Relaxed point defects in ZrS2Se (P21/m)

Each is one defect in a periodic cell, named by the atoms that it adds and removes. Nearby atoms may have rearranged, and its site needn't be the most stable one. Unless it was free, the lattice is the bulk crystal's, which may come from another functional.

One Zr vacancy (S24Se12Zr11, charge -2, atomic moments summing to 1.3 μB), loosely relaxed in r2SCAN+rVV10:
47
Lattice="4.1854 0 9.038 10.6894 0 -0.0203 0 11.0613 0" pbc="T T T"
S 1.724 2.916 1.318
S 10.404 10.05 1.427
S 1.684 10.078 1.407
S 5.058 2.753 1.54
S 7.125 2.753 1.509
S 10.456 2.776 1.481
S 5.061 6.447 1.516
S 7.125 6.449 1.49
S 10.405 6.44 1.523
S 1.761 6.467 1.522
S 5.048 10.143 1.541
S 7.114 10.141 1.507
Zr 6.107 4.597 3.036
Zr 6.1 8.3 3.037
Zr 6.1 0.916 3.093
Zr 11.445 4.552 3.062
Zr 11.433 8.345 3.068
Se 3.447 0.928 3.952
Se 8.755 0.915 3.953
Se 3.438 4.605 3.968
Se 8.768 4.605 3.98
Se 3.432 8.301 3.97
Se 8.762 8.288 3.98
Se 11.459 2.742 5.017
Se 11.447 10.163 5.021
Se 6.114 2.782 5.069
Se 11.446 6.449 5.052
Se 6.107 6.45 5.055
Se 6.104 10.118 5.068
Zr 3.398 2.747 5.969
Zr 8.828 2.74 5.964
Zr 8.792 6.449 6.008
Zr 3.417 6.453 5.997
Zr 3.389 10.169 5.964
Zr 8.82 10.155 5.967
S 4.466 0.921 7.492
S 7.793 0.922 7.537
S 9.859 0.912 7.504
S 13.091 0.929 7.531
S 4.487 4.614 7.475
S 7.778 4.6 7.538
S 9.844 4.59 7.5
S 13.114 4.606 7.536
S 4.475 8.296 7.476
S 7.768 8.305 7.537
S 9.834 8.295 7.51
S 13.1 8.311 7.514

One Zr vacancy (S24Se12Zr11, charge -4), relaxed in r2SCAN+rVV10:
47
Lattice="4.1854 0 9.038 10.6894 0 -0.0203 0 11.0613 0" pbc="T T T"
S 1.779 2.935 1.283
S 1.762 9.98 1.298
S 10.413 2.836 1.404
S 10.395 10.062 1.417
S 5.064 6.449 1.536
S 7.13 6.444 1.523
S 10.42 6.448 1.503
S 1.788 6.454 1.523
S 5.046 2.74 1.574
S 7.125 2.738 1.554
S 5.044 10.162 1.584
S 7.122 10.152 1.557
Zr 11.449 4.491 2.945
Zr 11.44 8.408 2.949
Zr 6.103 4.585 3.066
Zr 6.101 8.307 3.067
Zr 6.094 0.922 3.155
Se 3.451 0.916 3.989
Se 8.736 0.914 4.001
Se 3.443 4.593 3.961
Se 8.766 4.595 3.964
Se 3.441 8.314 3.965
Se 8.767 8.307 3.967
Se 11.451 2.731 5.005
Se 11.447 6.453 4.975
Se 11.452 10.168 5.01
Se 6.104 2.799 5.12
Se 6.11 6.452 5.077
Se 6.107 10.099 5.118
Zr 3.378 2.746 5.981
Zr 8.834 2.747 5.971
Zr 8.833 6.449 5.972
Zr 3.387 6.452 5.978
Zr 3.377 10.162 5.987
Zr 8.839 10.159 5.976
S 4.455 0.924 7.516
S 9.873 0.92 7.513
S 4.425 4.619 7.518
S 7.795 4.627 7.531
S 9.863 4.607 7.502
S 13.054 4.621 7.487
S 4.422 8.281 7.524
S 7.792 8.283 7.528
S 9.86 8.287 7.501
S 13.05 8.289 7.48
S 7.808 0.925 7.572
S 13.085 0.924 7.555

One Zr vacancy (S24Se12Zr11, charge -1, atomic moments summing to 2 μB), loosely relaxed in r2SCAN+rVV10:
47
Lattice="4.1854 0 9.038 10.6894 0 -0.0203 0 11.0613 0" pbc="T T T"
S 1.701 2.855 1.362
S 1.722 10.061 1.4
S 10.441 10.085 1.447
S 5.051 2.756 1.531
S 7.118 2.756 1.495
S 10.422 2.803 1.461
S 1.765 6.45 1.503
S 7.124 6.45 1.486
S 5.061 6.452 1.513
S 10.402 6.45 1.514
S 5.056 10.144 1.526
S 7.122 10.144 1.5
Zr 6.1 4.594 3.029
Zr 11.44 4.557 3.014
Zr 6.103 8.304 3.031
Zr 11.442 8.337 3.019
Zr 6.101 0.918 3.091
Se 3.422 0.936 3.949
Se 8.776 0.908 3.948
Se 3.428 4.617 3.96
Se 8.776 4.609 3.968
Se 3.425 8.294 3.959
Se 8.774 8.278 3.966
Se 11.463 2.748 5.061
Se 6.113 2.792 5.077
Se 11.447 6.448 5.051
Se 6.107 6.452 5.056
Se 6.105 10.113 5.076
Se 11.44 10.154 5.056
Zr 8.807 2.726 5.966
Zr 3.421 2.751 5.98
Zr 8.783 6.445 6.009
Zr 3.425 6.461 5.995
Zr 3.41 10.177 5.96
Zr 8.797 10.156 5.977
S 4.484 0.922 7.509
S 9.837 0.91 7.52
S 13.109 0.929 7.538
S 4.494 4.623 7.486
S 7.773 4.594 7.548
S 9.837 4.586 7.498
S 13.12 4.61 7.532
S 4.475 8.3 7.488
S 9.826 8.294 7.508
S 13.102 8.314 7.51
S 7.772 0.92 7.555
S 7.761 8.298 7.55

One Zr vacancy (S24Se12Zr11, charge -3, atomic moments summing to 0.7 μB), loosely relaxed in r2SCAN+rVV10:
47
Lattice="4.1854 0 9.038 10.6894 0 -0.0203 0 11.0613 0" pbc="T T T"
S 1.742 2.952 1.307
S 1.735 9.959 1.321
S 10.421 2.895 1.39
S 10.412 9.984 1.38
S 7.125 2.749 1.531
S 7.128 6.445 1.505
S 10.409 6.446 1.537
S 1.762 6.456 1.528
S 5.062 6.452 1.528
S 7.129 10.144 1.536
S 5.054 2.753 1.556
S 5.057 10.15 1.558
Zr 11.447 4.499 3.027
Zr 11.445 8.398 3.03
Zr 6.1 0.92 3.134
Zr 6.1 4.593 3.057
Zr 6.101 8.303 3.059
Se 3.457 0.921 3.975
Se 8.745 0.918 3.974
Se 3.443 4.607 3.964
Se 8.76 4.608 3.971
Se 3.445 8.299 3.964
Se 8.762 8.293 3.974
Se 11.451 2.737 5.016
Se 11.443 6.45 5.024
Se 11.451 10.165 5.018
Se 6.109 2.799 5.109
Se 6.109 6.45 5.074
Se 6.109 10.102 5.11
Zr 3.383 2.747 5.964
Zr 8.833 2.74 5.964
Zr 3.401 6.454 5.977
Zr 8.809 6.453 5.993
Zr 3.381 10.16 5.966
Zr 8.837 10.165 5.967
S 4.463 0.924 7.51
S 9.861 0.921 7.517
S 13.091 0.923 7.533
S 4.452 4.627 7.491
S 7.78 4.618 7.538
S 9.847 4.601 7.508
S 13.081 4.617 7.494
S 4.447 8.276 7.497
S 7.783 8.295 7.54
S 9.85 8.295 7.509
S 13.074 8.292 7.485
S 7.795 0.925 7.568

One Zr vacancy (S24Se12Zr11, charge +1, atomic moments summing to 0.7 μB), loosely relaxed in r2SCAN+rVV10:
47
Lattice="4.1854 0 9.038 10.6894 0 -0.0203 0 11.0613 0" pbc="T T T"
S 7.024 2.832 1.368
S 1.745 6.198 1.44
S 10.376 6.312 1.442
S 5.023 6.499 1.448
S 7.088 6.478 1.405
S 5.051 10.185 1.418
S 7.132 10.197 1.433
S 4.961 2.839 1.472
S 1.835 9.778 1.464
S 1.533 2.495 1.653
S 10.26 2.522 1.742
S 11.112 10.537 2.611
Zr 6.055 0.987 2.942
Zr 6.095 8.335 2.931
Zr 11.379 4.465 3.026
Zr 6.057 4.649 2.976
Zr 11.442 8.05 2.993
Se 3.408 0.994 3.927
Se 8.725 1.082 3.89
Se 3.427 8.258 3.941
Se 8.783 8.289 3.887
Se 3.402 4.597 3.967
Se 8.731 4.623 3.961
Se 11.479 10.114 4.946
Se 6.13 10.199 4.943
Se 6.096 2.802 4.998
Se 6.096 6.507 4.996
Se 11.454 6.324 5.082
Se 11.44 2.85 5.199
Zr 3.462 10.198 5.898
Zr 8.789 10.198 5.867
Zr 3.438 2.759 6.022
Zr 8.767 2.799 6.015
Zr 3.453 6.455 6.009
Zr 8.756 6.474 5.963
S 4.502 8.336 7.446
S 9.852 8.359 7.396
S 4.503 0.898 7.51
S 7.742 0.915 7.483
S 9.806 0.916 7.468
S 13.127 0.89 7.515
S 4.548 4.612 7.491
S 7.716 4.661 7.536
S 9.778 4.662 7.514
S 7.789 8.384 7.466
S 13.13 8.356 7.489
S 13.178 4.61 7.591

One Se vacancy (S24Se11Zr12, charge +2), relaxed in r2SCAN+rVV10:
47
Lattice="4.1854 0 9.038 10.6894 0 -0.0203 0 11.0613 0" pbc="T T T"
S 7.095 2.795 1.424
S 7.096 10.106 1.425
S 1.784 2.717 1.511
S 5.031 2.716 1.53
S 10.405 2.803 1.465
S 1.784 6.454 1.491
S 5.034 6.454 1.501
S 7.101 6.451 1.466
S 10.406 6.457 1.509
S 10.411 10.11 1.458
S 1.789 10.192 1.514
S 5.033 10.191 1.528
Zr 6.236 0.92 2.983
Zr 11.31 0.924 2.985
Zr 6.089 4.613 3.007
Zr 11.453 4.614 3.009
Zr 6.089 8.29 3.006
Zr 11.455 8.294 3.01
Se 8.773 0.922 3.923
Se 3.429 4.547 3.986
Se 8.77 4.597 3.958
Se 8.77 8.311 3.959
Se 3.429 8.359 3.987
Se 6.01 2.724 5.023
Se 11.548 2.725 5.019
Se 6.092 6.453 5.041
Se 11.463 6.455 5.042
Se 6.006 10.183 5.023
Se 11.544 10.185 5.022
Zr 8.774 2.763 5.982
Zr 3.435 6.456 5.989
Zr 8.776 6.456 5.983
Zr 8.771 10.149 5.983
Zr 3.434 2.868 6.121
Zr 3.432 10.042 6.12
S 4.479 0.919 7.495
S 7.751 0.927 7.513
S 9.816 0.923 7.492
S 13.094 0.927 7.509
S 7.759 4.598 7.519
S 9.824 4.594 7.486
S 7.756 8.315 7.517
S 9.821 8.313 7.488
S 4.494 4.658 7.564
S 13.107 4.66 7.585
S 4.494 8.247 7.564
S 13.107 8.253 7.588

One Se vacancy (S24Se11Zr12, charge +1, atomic moments summing to 0.5 μB), loosely relaxed in r2SCAN+rVV10:
47
Lattice="4.1854 0 9.038 10.6894 0 -0.0203 0 11.0613 0" pbc="T T T"
S 7.082 2.766 1.447
S 1.801 2.716 1.538
S 10.419 2.773 1.479
S 7.111 6.45 1.469
S 1.776 6.454 1.478
S 5.046 6.454 1.495
S 10.399 6.457 1.499
S 7.087 10.135 1.451
S 10.425 10.137 1.476
S 1.804 10.193 1.543
S 5.016 2.717 1.559
S 5.02 10.191 1.556
Zr 6.171 0.922 3.031
Zr 11.371 0.924 3.028
Zr 6.096 4.607 3.005
Zr 11.447 4.609 3.002
Zr 6.095 8.294 3.006
Zr 11.447 8.297 3.004
Se 8.774 0.923 3.947
Se 3.429 4.567 3.97
Se 8.773 4.592 3.966
Se 3.428 8.339 3.972
Se 8.771 8.314 3.965
Se 6.044 2.734 5.025
Se 11.512 2.733 5.021
Se 6.096 6.453 5.037
Se 11.459 6.455 5.034
Se 6.042 10.176 5.022
Se 11.508 10.178 5.021
Zr 3.435 2.786 6.045
Zr 8.773 2.772 5.991
Zr 3.435 6.454 6.001
Zr 8.777 6.457 5.981
Zr 3.434 10.126 6.043
Zr 8.773 10.139 5.992
S 4.478 0.92 7.512
S 7.751 0.926 7.516
S 9.815 0.923 7.497
S 13.096 0.927 7.518
S 4.491 4.61 7.522
S 7.758 4.609 7.524
S 9.823 4.606 7.494
S 13.11 4.613 7.543
S 4.485 8.294 7.523
S 7.752 8.303 7.522
S 9.818 8.303 7.498
S 13.104 8.301 7.534

One interstitial Zr atom (S24Se12Zr13, charge +2), loosely relaxed in r2SCAN+rVV10:
49
Lattice="4.1854 0 9.038 10.6894 0 -0.0203 0 11.0613 0" pbc="T T T"
Zr 3.427 8.305 1.204
S 1.781 6.392 1.403
S 5.073 6.392 1.418
S 1.776 10.201 1.396
S 5.065 10.205 1.413
S 1.762 2.764 1.459
S 5.07 2.769 1.49
S 7.135 2.763 1.458
S 10.386 2.768 1.47
S 7.209 6.492 1.531
S 10.336 6.497 1.528
S 7.222 10.09 1.536
S 10.314 10.088 1.538
Zr 6.12 0.946 3.008
Zr 11.433 0.95 2.995
Zr 6.117 4.579 3.016
Zr 11.436 4.575 3.001
Zr 6.177 8.297 3.064
Zr 11.366 8.299 3.059
Se 3.429 0.922 3.947
Se 3.423 8.297 3.94
Se 8.778 0.944 3.958
Se 3.428 4.609 3.95
Se 8.781 4.592 3.958
Se 8.763 8.293 4.051
Se 6.111 2.765 5.046
Se 11.445 2.763 5.033
Se 6.095 6.432 5.049
Se 11.451 6.43 5.037
Se 6.093 10.164 5.047
Se 11.452 10.163 5.037
Zr 3.432 2.766 5.989
Zr 8.777 2.768 6.005
Zr 3.428 6.416 6.013
Zr 8.773 6.382 5.986
Zr 3.429 10.183 6.012
Zr 8.772 10.215 5.977
S 4.48 0.933 7.517
S 9.832 0.932 7.515
S 13.102 0.933 7.527
S 4.478 4.599 7.515
S 9.827 4.594 7.525
S 13.101 4.603 7.525
S 4.466 8.296 7.488
S 9.788 8.296 7.488
S 13.088 8.302 7.48
S 7.765 0.936 7.567
S 7.759 4.602 7.565
S 7.705 8.301 7.582

One interstitial Zr atom (S24Se12Zr13, charge +4), loosely relaxed in r2SCAN+rVV10:
49
Lattice="4.1854 0 9.038 10.6894 0 -0.0203 0 11.0613 0" pbc="T T T"
Zr 3.533 8.283 0.769
S 7.155 2.756 1.45
S 1.85 6.407 1.391
S 7.123 6.485 1.446
S 7.116 10.083 1.447
S 1.85 10.175 1.377
S 1.833 2.76 1.47
S 5.086 2.767 1.474
S 10.458 2.766 1.485
S 5.067 6.388 1.509
S 10.48 6.505 1.513
S 10.484 10.072 1.503
S 5.059 10.21 1.489
Zr 6.133 0.991 3.035
Zr 11.506 0.972 3.024
Zr 6.137 4.534 3.035
Zr 11.508 4.55 3.031
Zr 6.169 8.296 3.114
Zr 11.484 8.292 3.11
Se 8.82 0.951 3.899
Se 8.816 4.589 3.9
Se 3.47 8.296 3.927
Se 3.462 0.946 3.977
Se 3.468 4.584 3.978
Se 8.816 8.298 3.977
Se 6.133 6.397 5.034
Se 6.128 10.182 5.03
Se 6.147 2.758 5.075
Se 11.476 2.761 5.057
Se 11.475 6.433 5.064
Se 11.474 10.156 5.062
Zr 8.8 6.328 5.929
Zr 8.804 10.269 5.915
Zr 3.464 2.765 6.046
Zr 8.81 2.769 5.983
Zr 3.459 6.412 6.017
Zr 3.456 10.182 6.016
S 7.515 8.316 7.3
S 4.518 0.921 7.541
S 7.792 0.929 7.532
S 9.862 0.94 7.484
S 4.518 4.616 7.541
S 7.79 4.611 7.544
S 9.862 4.592 7.491
S 4.475 8.299 7.509
S 13.099 8.294 7.469
S 13.141 0.913 7.563
S 13.141 4.613 7.562
S 9.58 8.29 7.682

One interstitial Zr atom (S24Se12Zr13, charge -2, atomic moments summing to 1.2 μB), loosely relaxed in r2SCAN+rVV10:
49
Lattice="4.1854 0 9.038 10.6894 0 -0.0203 0 11.0613 0" pbc="T T T"
Zr 3.452 8.297 1.027
S 1.671 2.757 1.442
S 5.157 2.776 1.504
S 7.212 2.761 1.48
S 10.304 2.769 1.467
S 1.806 6.475 1.498
S 5.039 6.462 1.533
S 1.796 10.109 1.486
S 5.031 10.138 1.536
S 7.651 6.442 1.606
S 9.868 6.443 1.586
S 7.649 10.151 1.602
S 9.863 10.152 1.585
Zr 11.354 0.861 2.949
Zr 11.357 4.665 2.95
Zr 6.305 8.299 2.914
Zr 11.224 8.297 2.876
Zr 6.191 0.866 2.992
Zr 6.194 4.663 2.995
Se 3.427 0.918 3.911
Se 3.424 4.611 3.908
Se 3.425 8.294 3.925
Se 8.78 0.929 4.084
Se 8.785 4.597 4.085
Se 8.764 8.294 4.118
Se 6.127 2.772 5.017
Se 11.44 2.762 4.971
Se 6.12 6.465 5.025
Se 11.431 6.466 4.988
Se 6.12 10.136 5.026
Se 11.431 10.125 4.99
Zr 3.432 2.77 5.918
Zr 3.424 6.464 5.944
Zr 3.423 10.131 5.944
Zr 8.793 2.769 6.06
Zr 8.79 6.481 6.115
Zr 8.791 10.119 6.11
S 10.052 8.295 7.442
S 13.026 8.299 7.42
S 4.467 0.922 7.462
S 13.095 0.934 7.455
S 4.472 4.603 7.458
S 13.099 4.61 7.463
S 4.473 8.293 7.462
S 7.434 8.299 7.525
S 7.788 0.932 7.645
S 9.853 0.925 7.585
S 7.791 4.607 7.647
S 9.856 4.599 7.583

One interstitial Zr atom (S24Se12Zr13, charge -4), loosely relaxed in r2SCAN+rVV10:
49
Lattice="4.1854 0 9.038 10.6894 0 -0.0203 0 11.0613 0" pbc="T T T"
Zr 3.549 8.297 0.774
S 1.678 2.759 1.442
S 5.17 2.778 1.515
S 7.224 2.759 1.49
S 10.314 2.773 1.487
S 1.861 6.511 1.484
S 5.039 6.459 1.541
S 1.85 10.07 1.476
S 5.034 10.141 1.537
S 7.668 6.444 1.594
S 9.896 6.452 1.569
S 9.889 10.146 1.567
S 7.668 10.151 1.586
Zr 11.375 0.819 2.94
Zr 11.379 4.705 2.946
Zr 6.292 8.302 2.909
Zr 11.274 8.295 2.878
Zr 6.2 0.837 2.992
Zr 6.203 4.69 2.993
Se 3.431 0.908 3.926
Se 3.428 4.613 3.924
Se 3.435 8.294 3.942
Se 8.788 0.889 4.114
Se 8.792 4.629 4.11
Se 8.778 8.29 4.136
Se 6.13 2.778 5.006
Se 11.44 2.764 4.957
Se 6.107 6.467 5.011
Se 11.428 6.47 4.985
Se 6.109 10.142 5.018
Se 11.427 10.126 4.987
Zr 3.431 2.769 5.912
Zr 8.793 2.772 6.038
Zr 3.402 6.504 5.961
Zr 3.402 10.093 5.961
Zr 8.771 6.555 6.192
Zr 8.774 10.045 6.185
S 7.161 8.296 7.401
S 12.94 8.302 7.438
S 4.465 0.915 7.462
S 13.095 0.944 7.471
S 4.461 4.6 7.468
S 13.091 4.603 7.467
S 4.452 8.291 7.492
S 10.09 8.296 7.531
S 9.847 0.927 7.592
S 9.849 4.597 7.595
S 7.786 0.945 7.656
S 7.788 4.593 7.659

One interstitial Zr atom (S24Se12Zr13, charge +3, atomic moments summing to 0.6 μB), loosely relaxed in r2SCAN+rVV10:
49
Lattice="4.1854 0 9.038 10.6894 0 -0.0203 0 11.0613 0" pbc="T T T"
Zr 3.454 8.295 1.132
S 1.79 6.38 1.382
S 5.11 6.375 1.401
S 1.78 10.2 1.37
S 5.106 10.215 1.402
S 1.799 2.761 1.456
S 5.093 2.765 1.479
S 7.16 2.76 1.453
S 10.422 2.766 1.47
S 7.189 6.494 1.503
S 10.402 6.502 1.51
S 7.187 10.084 1.499
S 10.391 10.087 1.52
Zr 6.142 0.968 3.019
Zr 11.471 0.967 3.006
Zr 6.141 4.556 3.022
Zr 11.471 4.558 3.008
Zr 6.185 8.291 3.086
Zr 11.412 8.294 3.084
Se 3.458 0.926 3.948
Se 8.809 0.944 3.93
Se 3.458 4.605 3.948
Se 8.809 4.588 3.932
Se 3.452 8.297 3.914
Se 8.791 8.293 4
Se 11.473 2.762 5.041
Se 6.124 6.423 5.041
Se 11.478 6.425 5.035
Se 6.124 10.164 5.038
Se 11.479 10.163 5.035
Se 6.139 2.762 5.054
Zr 3.46 2.766 5.999
Zr 8.805 2.765 5.992
Zr 3.457 6.411 6.007
Zr 8.8 6.366 5.96
Zr 3.458 10.182 6.008
Zr 8.801 10.228 5.953
S 4.509 0.93 7.517
S 7.791 0.932 7.548
S 9.859 0.929 7.497
S 13.131 0.925 7.529
S 4.507 4.605 7.518
S 7.787 4.601 7.547
S 9.856 4.595 7.501
S 13.129 4.606 7.529
S 4.504 8.295 7.472
S 9.807 8.296 7.452
S 13.126 8.297 7.479
S 7.72 8.3 7.55

One interstitial Zr atom (S24Se12Zr13, charge -1, atomic moments summing to 0.6 μB), loosely relaxed in r2SCAN+rVV10:
49
Lattice="4.1854 0 9.038 10.6894 0 -0.0203 0 11.0613 0" pbc="T T T"
Zr 3.43 8.297 1.209
S 1.684 2.757 1.444
S 5.135 2.775 1.495
S 7.191 2.76 1.453
S 10.316 2.771 1.452
S 1.791 6.465 1.507
S 5.036 6.453 1.539
S 1.783 10.119 1.494
S 5.03 10.145 1.545
S 7.653 6.435 1.605
S 9.861 6.438 1.58
S 7.652 10.156 1.603
S 9.858 10.158 1.583
Zr 11.353 0.878 2.948
Zr 11.356 4.65 2.949
Zr 6.326 8.298 2.902
Zr 11.189 8.295 2.878
Zr 6.184 0.883 2.983
Zr 6.188 4.645 2.986
Se 3.425 0.917 3.909
Se 3.423 4.612 3.91
Se 8.777 0.975 4.038
Se 8.783 4.555 4.04
Se 3.414 8.295 3.952
Se 8.759 8.295 4.111
Se 6.122 2.769 5.016
Se 11.44 2.763 4.98
Se 6.12 6.464 5.023
Se 11.429 6.463 4.993
Se 6.122 10.136 5.023
Se 11.43 10.128 4.995
Zr 3.433 2.767 5.924
Zr 3.429 6.433 5.948
Zr 3.43 10.164 5.947
Zr 8.785 6.387 6.011
Zr 8.784 10.215 6.009
Zr 8.788 2.768 6.066
S 4.478 8.292 7.445
S 4.472 0.927 7.473
S 13.097 0.937 7.462
S 4.478 4.596 7.462
S 13.103 4.605 7.469
S 9.834 8.297 7.493
S 13.103 8.303 7.461
S 7.769 0.928 7.62
S 9.839 0.92 7.582
S 7.778 4.613 7.624
S 9.847 4.606 7.573
S 7.746 8.296 7.599

One interstitial Zr atom (S24Se12Zr13, charge -3, atomic moments summing to 0.6 μB), loosely relaxed in r2SCAN+rVV10:
49
Lattice="4.1854 0 9.038 10.6894 0 -0.0203 0 11.0613 0" pbc="T T T"
Zr 3.554 8.295 0.771
S 1.675 2.759 1.436
S 5.181 2.774 1.497
S 7.238 2.758 1.493
S 10.309 2.775 1.492
S 1.852 6.515 1.478
S 5.049 6.464 1.538
S 1.846 10.066 1.475
S 5.045 10.134 1.534
S 7.667 6.444 1.609
S 9.906 6.452 1.582
S 7.662 10.149 1.604
S 9.901 10.143 1.584
Zr 11.378 0.836 2.941
Zr 11.381 4.692 2.946
Zr 6.303 8.3 2.921
Zr 11.272 8.295 2.887
Zr 6.201 0.856 2.992
Zr 6.206 4.672 2.99
Se 3.433 0.914 3.917
Se 3.432 4.613 3.913
Se 3.44 8.294 3.929
Se 8.79 0.897 4.112
Se 8.793 4.628 4.111
Se 8.78 8.293 4.138
Se 6.132 2.774 5.012
Se 11.442 2.763 4.957
Se 6.109 6.454 5.013
Se 11.427 6.461 4.991
Se 6.109 10.145 5.015
Se 11.427 10.132 4.99
Zr 3.431 2.77 5.911
Zr 8.793 2.769 6.045
Zr 3.405 6.493 5.961
Zr 3.405 10.1 5.962
Zr 8.763 6.548 6.195
Zr 8.766 10.054 6.19
S 7.136 8.298 7.396
S 12.945 8.299 7.416
S 4.463 0.92 7.458
S 13.092 0.942 7.458
S 4.46 4.603 7.464
S 13.089 4.602 7.458
S 4.455 8.292 7.48
S 9.845 0.926 7.586
S 9.848 4.603 7.583
S 10.047 8.297 7.553
S 7.783 0.943 7.662
S 7.786 4.596 7.665

One interstitial Se atom (S24Se13Zr12, charge +2), loosely relaxed in r2SCAN+rVV10:
49
Lattice="4.1854 0 9.038 10.6894 0 -0.0203 0 11.0613 0" pbc="T T T"
S 5.527 10.733 0.877
S 1.559 10.098 1.329
S 1.771 2.728 1.43
S 1.738 6.441 1.408
S 10.363 6.388 1.415
S 7.133 2.715 1.479
S 10.395 2.767 1.451
S 7.152 6.388 1.5
S 10.178 10.202 1.484
S 5.072 2.78 1.596
S 5.102 6.191 1.556
Se 4.16 9.183 1.562
S 7.29 10.078 1.646
Zr 11.311 8.293 2.877
Zr 11.409 0.906 2.951
Zr 11.476 4.582 2.953
Zr 6.15 0.969 3.111
Zr 6.167 4.528 3.099
Zr 6.137 8.08 3.107
Se 3.432 0.848 3.918
Se 3.28 8.275 3.889
Se 8.778 0.975 3.99
Se 3.446 4.567 3.97
Se 8.827 4.626 3.968
Se 8.758 8.254 3.952
Se 11.47 2.746 5.008
Se 11.512 6.46 4.973
Se 6.066 10.049 5.02
Se 11.42 10.116 4.965
Se 6.119 2.721 5.141
Se 6.108 6.37 5.132
Zr 8.784 10.141 5.936
Zr 3.417 2.712 5.991
Zr 8.819 2.838 5.985
Zr 3.437 6.352 6.039
Zr 8.812 6.436 6.005
Zr 3.389 10.113 6.002
S 9.901 0.934 7.401
S 9.888 8.314 7.428
S 4.453 0.868 7.501
S 7.846 0.922 7.536
S 13.076 0.877 7.513
S 4.458 4.531 7.536
S 13.081 4.546 7.523
S 9.9 4.632 7.51
S 13.091 8.234 7.513
S 4.468 8.253 7.462
S 7.835 4.626 7.584
S 7.827 8.312 7.552

One interstitial Se atom (S24Se13Zr12, charge -2), loosely relaxed in r2SCAN+rVV10:
49
Lattice="4.1854 0 9.038 10.6894 0 -0.0203 0 11.0613 0" pbc="T T T"
S 10.278 9.102 0.713
S 5.148 2.796 1.54
S 7.211 2.77 1.535
S 1.88 2.855 1.529
S 5.109 6.438 1.549
S 1.736 6.495 1.476
S 7.174 6.488 1.507
S 10.517 2.769 1.608
S 10.397 6.21 1.621
S 4.879 10.203 1.612
S 7.223 10.17 1.599
Se 2.249 10.294 1.563
S 9.891 10.528 2.061
Zr 11.377 8.444 2.902
Zr 6.145 0.897 3.046
Zr 6.102 8.371 3.004
Zr 11.64 0.935 3.083
Zr 6.191 4.621 3.081
Zr 11.552 4.602 3.133
Se 3.525 4.545 4.002
Se 3.456 8.279 3.956
Se 8.786 8.309 4.048
Se 3.546 0.982 4.091
Se 8.816 1.016 4.128
Se 8.846 4.612 4.057
Se 11.488 6.523 5.029
Se 6.184 2.788 5.122
Se 6.175 6.471 5.059
Se 6.165 10.147 5.094
Se 11.51 10.153 5.106
Se 11.536 2.783 5.171
Zr 3.478 6.41 5.935
Zr 8.84 6.491 6.049
Zr 3.502 10.106 5.989
Zr 3.521 2.751 6.121
Zr 8.844 2.806 6.115
Zr 8.836 10.166 6.069
S 4.586 8.186 7.335
S 13.156 8.237 7.375
S 4.569 0.867 7.587
S 9.874 0.938 7.611
S 13.198 0.863 7.602
S 7.81 0.952 7.626
S 4.547 4.633 7.57
S 13.17 4.627 7.573
S 7.829 4.673 7.635
S 9.898 4.664 7.592
S 7.803 8.324 7.609
S 9.886 8.321 7.569

One interstitial Se atom (S24Se13Zr12, charge -4), loosely relaxed in r2SCAN+rVV10:
49
Lattice="4.1854 0 9.038 10.6894 0 -0.0203 0 11.0613 0" pbc="T T T"
S 10.177 9.005 0.708
S 1.9 2.847 1.52
S 5.105 6.448 1.55
S 1.753 6.491 1.457
S 7.168 6.497 1.513
Se 2.234 10.27 1.545
S 5.122 2.797 1.576
S 7.189 2.77 1.553
S 10.532 2.773 1.597
S 10.42 6.17 1.594
S 4.904 10.189 1.608
S 7.21 10.172 1.605
S 9.863 10.51 2.001
Zr 11.358 8.439 2.867
Zr 11.631 0.903 3.036
Zr 6.102 8.368 3.038
Zr 6.133 0.886 3.068
Zr 6.186 4.642 3.093
Zr 11.574 4.599 3.134
Se 3.457 8.282 3.994
Se 8.795 8.304 4.03
Se 3.536 0.954 4.129
Se 8.814 0.995 4.135
Se 3.528 4.612 4.072
Se 8.852 4.626 4.065
Se 6.184 6.459 5.047
Se 11.498 6.507 4.981
Se 11.511 10.184 5.048
Se 6.182 2.791 5.126
Se 11.539 2.767 5.144
Se 6.167 10.163 5.09
Zr 3.513 2.763 6.106
Zr 8.853 2.801 6.091
Zr 3.465 6.551 6.091
Zr 8.881 6.569 6.108
Zr 3.481 10.021 6.099
Zr 8.875 10.081 6.127
S 4.824 8.235 7.303
S 12.766 8.285 7.313
S 10.211 8.32 7.447
S 7.649 8.31 7.474
S 4.551 0.887 7.612
S 7.835 0.946 7.626
S 13.183 0.903 7.626
S 9.896 0.951 7.611
S 4.537 4.631 7.597
S 9.92 4.646 7.589
S 13.164 4.621 7.608
S 7.855 4.67 7.632

One interstitial Se atom (S24Se13Zr12, charge -3, atomic moments summing to 0.7 μB), loosely relaxed in r2SCAN+rVV10:
49
Lattice="4.1854 0 9.038 10.6894 0 -0.0203 0 11.0613 0" pbc="T T T"
S 10.629 9.274 0.509
S 7.169 2.758 1.525
S 1.74 6.472 1.475
S 7.144 6.469 1.49
Se 2.225 10.273 1.533
S 1.858 2.836 1.572
S 5.102 2.772 1.562
S 10.49 2.796 1.599
S 10.39 6.295 1.584
S 5.081 6.451 1.554
S 4.997 10.167 1.574
S 7.223 10.162 1.584
S 9.887 10.451 2.009
Zr 11.401 8.419 2.904
Zr 6.119 8.337 3.04
Zr 6.137 0.895 3.066
Zr 11.559 0.934 3.097
Zr 6.159 4.62 3.069
Zr 11.52 4.636 3.131
Se 3.46 8.29 4.014
Se 8.792 8.28 4.032
Se 3.513 0.908 4.122
Se 8.804 0.975 4.12
Se 3.497 4.627 4.071
Se 8.827 4.615 4.054
Se 6.173 6.433 5.034
Se 11.487 6.515 5.024
Se 6.164 2.784 5.11
Se 6.164 10.161 5.078
Se 11.507 10.166 5.085
Se 11.515 2.791 5.151
Zr 3.502 2.768 6.08
Zr 8.833 2.793 6.086
Zr 8.833 6.534 6.098
Zr 3.493 6.555 6.131
Zr 8.831 10.085 6.113
Zr 3.515 10.01 6.16
S 5.015 8.201 7.306
S 12.866 8.274 7.395
S 7.575 8.289 7.48
S 10.006 8.31 7.509
S 4.572 0.943 7.592
S 7.815 0.939 7.628
S 9.876 0.935 7.59
S 13.204 0.903 7.628
S 4.544 4.611 7.591
S 7.817 4.641 7.631
S 9.882 4.638 7.589
S 13.172 4.618 7.603
